Relaxed surfaces of PtRhCo6 (P-6m2)

Miller indices refer to the conventional cell with roughly a = 5.2 Å, c = 4.2 Å. A slab's termination, or an adsorbate's site, needn't be the most stable one. Unless it was free, the lattice is the bulk crystal's, which may come from another functional.

A (0001) slab (18 Co, 3 Pt and 3 Rh atoms, net moment 38.5 μB), relaxed in r2SCAN with the first 8 atoms held:
24
Lattice="5.1664 0 0 -2.5832 4.4743 0 0 0 24.5656" pbc="T T F"
Co 1.235 0.713 11.26
Co 3.931 0.713 11.26
Pt 0 2.983 11.26
Co 2.583 3.048 11.26
Co 0 1.415 13.305
Rh 2.583 1.491 13.305
Co -1.357 3.767 13.305
Co 1.357 3.767 13.305
Pt 0 2.983 7.112
Co 1.271 0.734 7.236
Co 3.896 0.734 7.236
Co 2.583 3.007 7.236
Co 0 1.42 9.173
Rh 2.583 1.491 9.227
Co -1.353 3.764 9.173
Co 1.353 3.764 9.173
Pt 0 2.983 15.331
Co 1.243 0.718 15.387
Co 3.923 0.718 15.387
Co 2.583 3.039 15.387
Co 0 1.458 17.334
Co -1.32 3.745 17.334
Co 1.32 3.745 17.334
Rh 2.583 1.491 17.418

A (10-10) slab (18 Co, 3 Pt and 3 Rh atoms, net moment 38.6 μB), relaxed in r2SCAN with the first 8 atoms held:
24
Lattice="4.0902 0 0 0 5.1664 0 0 0 26.2714" pbc="T T F"
Rh 2.045 0 11.644
Co 2.045 2.583 11.72
Co 0 1.348 12.422
Co 0 3.819 12.422
Co 2.045 1.357 13.843
Co 2.045 3.809 13.843
Pt 0 0 14.627
Co 0 2.583 14.562
Rh 2.045 2.583 7.164
Co 2.045 0 7.337
Co 0 1.236 7.951
Co 0 3.931 7.951
Co 2.045 1.231 9.357
Co 2.045 3.936 9.357
Co 0 0 10.093
Pt 0 2.583 10.155
Rh 2.045 2.583 16.124
Co 2.045 0 16.18
Co 0 1.23 16.906
Co 0 3.936 16.906
Co 2.045 1.209 18.322
Co 2.045 3.958 18.322
Co 0 0 18.948
Pt 0 2.583 19.104

A (20-21) slab (36 Co, 6 Pt and 6 Rh atoms, net moment 77.5 μB), relaxed in r2SCAN with the first 16 atoms held:
48
Lattice="5.1664 0 0 2.5832 9.3241 0 0 0 24.6043" pbc="T T F"
Co 2.583 8.64 11.095
Co 1.235 3.931 11.181
Co 3.931 3.931 11.181
Pt 5.166 8.608 11.152
Co 1.226 1.455 11.446
Co 3.941 1.455 11.446
Rh 2.583 6.098 11.479
Co 5.166 6.062 11.546
Pt 2.583 2.873 13.115
Co 5.166 2.904 13.058
Co 3.931 7.519 13.144
Co 6.402 7.519 13.144
Rh 5.166 0.363 13.442
Co 3.941 5.043 13.409
Co 6.392 5.043 13.409
Co 2.583 0.326 13.509
Pt 5.166 1.456 7.212
Co 2.583 1.304 7.293
Co 3.739 6.079 7.324
Co 6.594 6.079 7.324
Co 1.347 3.626 7.545
Co 3.82 3.626 7.545
Rh 5.166 8.159 7.491
Co 2.583 8.244 7.629
Co 1.228 0.318 9.206
Co 3.938 0.318 9.206
Pt 5.166 4.998 9.177
Co 2.583 5.051 9.185
Rh 2.583 2.509 9.482
Co 3.813 7.193 9.462
Co 6.52 7.193 9.462
Co 5.166 2.43 9.596
Co 5.166 6.539 15.01
Co 1.337 1.777 15.13
Co 3.83 1.777 15.13
Pt 2.583 6.474 15.077
Co 2.583 3.939 15.449
Rh 5.166 3.974 15.408
Co 3.954 8.649 15.397
Co 6.378 8.649 15.397
Co 2.583 0.755 16.941
Co 3.877 5.357 17.007
Co 6.456 5.357 17.007
Pt 5.166 0.776 17.128
Co 1.395 2.914 17.258
Co 3.771 2.914 17.258
Co 2.583 7.63 17.317
Rh 5.166 7.548 17.405

A (10-11) slab (24 Co, 4 Pt and 4 Rh atoms, net moment 51.7 μB), relaxed in r2SCAN with the first 12 atoms held:
32
Lattice="5.1664 0 0 2.5832 6.0621 0 0 0 25.8649" pbc="T T F"
Rh 2.583 5.24 11.173
Co 5.166 5.184 11.225
Co 5.166 1.707 11.633
Pt 2.583 1.659 11.676
Co 3.941 3.617 12.657
Co 6.392 3.617 12.657
Co 3.931 6.046 13.208
Co 6.402 6.046 13.208
Co 2.583 1.882 14.243
Rh 5.166 1.938 14.192
Pt 2.583 4.419 14.695
Co 5.166 4.467 14.652
Co 1.28 0.593 7.339
Co 3.886 0.593 7.339
Rh 2.583 2.646 8.127
Co 5.166 2.355 8.279
Pt 5.166 4.824 8.48
Co 2.583 5.09 8.66
Co 1.278 0.842 9.636
Co 3.889 0.842 9.636
Co 3.94 3.289 10.214
Co 6.393 3.289 10.214
Co 1.368 0.314 15.655
Co 3.799 0.314 15.655
Co 1.302 2.765 16.225
Co 3.865 2.765 16.225
Co 2.583 4.588 17.227
Rh 5.166 4.863 17.394
Co 2.583 1.238 17.603
Pt 5.166 0.999 17.747
Co 1.303 3.049 18.526
Co 3.863 3.049 18.526
